Relaxed crystal structures

Mn3Al4Si2 (I4/mmm), relaxed in r2SCAN:
{"group": "I4/mmm", "cell": {"a": 3.01, "c": 25.006}, "sites": [["Mn", "2a", 0, 0, 0], ["Mn", "4e", 0, 0, 0.3211], ["Al", "4e", 0, 0, 0.4425], ["Al", "4e", 0, 0, 0.1232], ["Si", "4e", 0, 0, 0.2231]]}

Mn8Al9Si7 (P4mm), relaxed in r2SCAN:
{"group": "P4mm", "cell": {"a": 5.999, "c": 8.027}, "sites": [["Mn", "1a", 0, 0, 0.227], ["Mn", "1b", 0.5, 0.5, 0.2202], ["Mn", "2c", 0.5, 0, 0.2215], ["Mn", "4d", 0.2543, 0.2543, 0.7699], ["Al", "1a", 0, 0, 0.5981], ["Al", "1b", 0.5, 0.5, 0.597], ["Al", "2c", 0.5, 0, 0.5979], ["Al", "4d", 0.2505, 0.2505, 0.3966], ["Al", "1a", 0, 0, 0.9145], ["Si", "1b", 0.5, 0.5, 0.9121], ["Si", "2c", 0.5, 0, 0.9107], ["Si", "4d", 0.25, 0.25, 0.0835]]}

Mn18Al19Si17 (P4mm), relaxed in r2SCAN:
{"group": "P4mm", "cell": {"a": 8.986, "c": 8.001}, "sites": [["Mn", "1a", 0, 0, 0.229], ["Mn", "4e", 0.3341, 0, 0.2219], ["Mn", "4d", 0.3334, 0.3334, 0.2205], ["Mn", "4d", 0.1699, 0.1699, 0.7693], ["Mn", "4f", 0.1668, 0.5, 0.7746], ["Mn", "1b", 0.5, 0.5, 0.7748], ["Al", "1a", 0, 0, 0.5975], ["Al", "4e", 0.3349, 0, 0.5983], ["Al", "4d", 0.3342, 0.3342, 0.599], ["Al", "4d", 0.1675, 0.1675, 0.3986], ["Al", "4f", 0.1672, 0.5, 0.3954], ["Al", "1b", 0.5, 0.5, 0.395], ["Al", "1a", 0, 0, 0.914], ["Si", "4e", 0.3302, 0, 0.9116], ["Si", "4d", 0.3331, 0.3331, 0.913], ["Si", "4d", 0.1663, 0.1663, 0.0848], ["Si", "4f", 0.1655, 0.5, 0.0811], ["Si", "1b", 0.5, 0.5, 0.0817]]}

Mn8Al7Si9 (P4mm), relaxed in r2SCAN:
{"group": "P4mm", "cell": {"a": 6.006, "c": 7.869}, "sites": [["Mn", "1a", 0, 0, 0.227], ["Mn", "1b", 0.5, 0.5, 0.2258], ["Mn", "2c", 0.5, 0, 0.2273], ["Mn", "4d", 0.2458, 0.2458, 0.7722], ["Si", "1a", 0, 0, 0.6069], ["Al", "1b", 0.5, 0.5, 0.5986], ["Al", "2c", 0.5, 0, 0.5991], ["Al", "4d", 0.2483, 0.2483, 0.4035], ["Si", "1a", 0, 0, 0.9192], ["Si", "1b", 0.5, 0.5, 0.9144], ["Si", "2c", 0.5, 0, 0.9153], ["Si", "4d", 0.2507, 0.2507, 0.0865]]}

Mn8Al9Si7 (P4mm), relaxed in r2SCAN:
{"group": "P4mm", "cell": {"a": 2.998, "c": 32.196}, "sites": [["Al", "1a", 0, 0, 0], ["Mn", "1b", 0.5, 0.5, 0.0414], ["Al", "1a", 0, 0, 0.0825], ["Al", "1b", 0.5, 0.5, 0.1333], ["Mn", "1a", 0, 0, 0.1766], ["Si", "1b", 0.5, 0.5, 0.211], ["Si", "1a", 0, 0, 0.253], ["Mn", "1b", 0.5, 0.5, 0.2874], ["Al", "1a", 0, 0, 0.3307], ["Al", "1b", 0.5, 0.5, 0.3807], ["Mn", "1a", 0, 0, 0.424], ["Si", "1b", 0.5, 0.5, 0.4584], ["Si", "1a", 0, 0, 0.5005], ["Mn", "1b", 0.5, 0.5, 0.5348], ["Al", "1a", 0, 0, 0.5782], ["Al", "1b", 0.5, 0.5, 0.6282], ["Mn", "1a", 0, 0, 0.6714], ["Si", "1b", 0.5, 0.5, 0.7059], ["Si", "1a", 0, 0, 0.7479], ["Mn", "1b", 0.5, 0.5, 0.7822], ["Al", "1a", 0, 0, 0.8258], ["Al", "1b", 0.5, 0.5, 0.8759], ["Mn", "1a", 0, 0, 0.9195], ["Si", "1b", 0.5, 0.5, 0.9537]]}
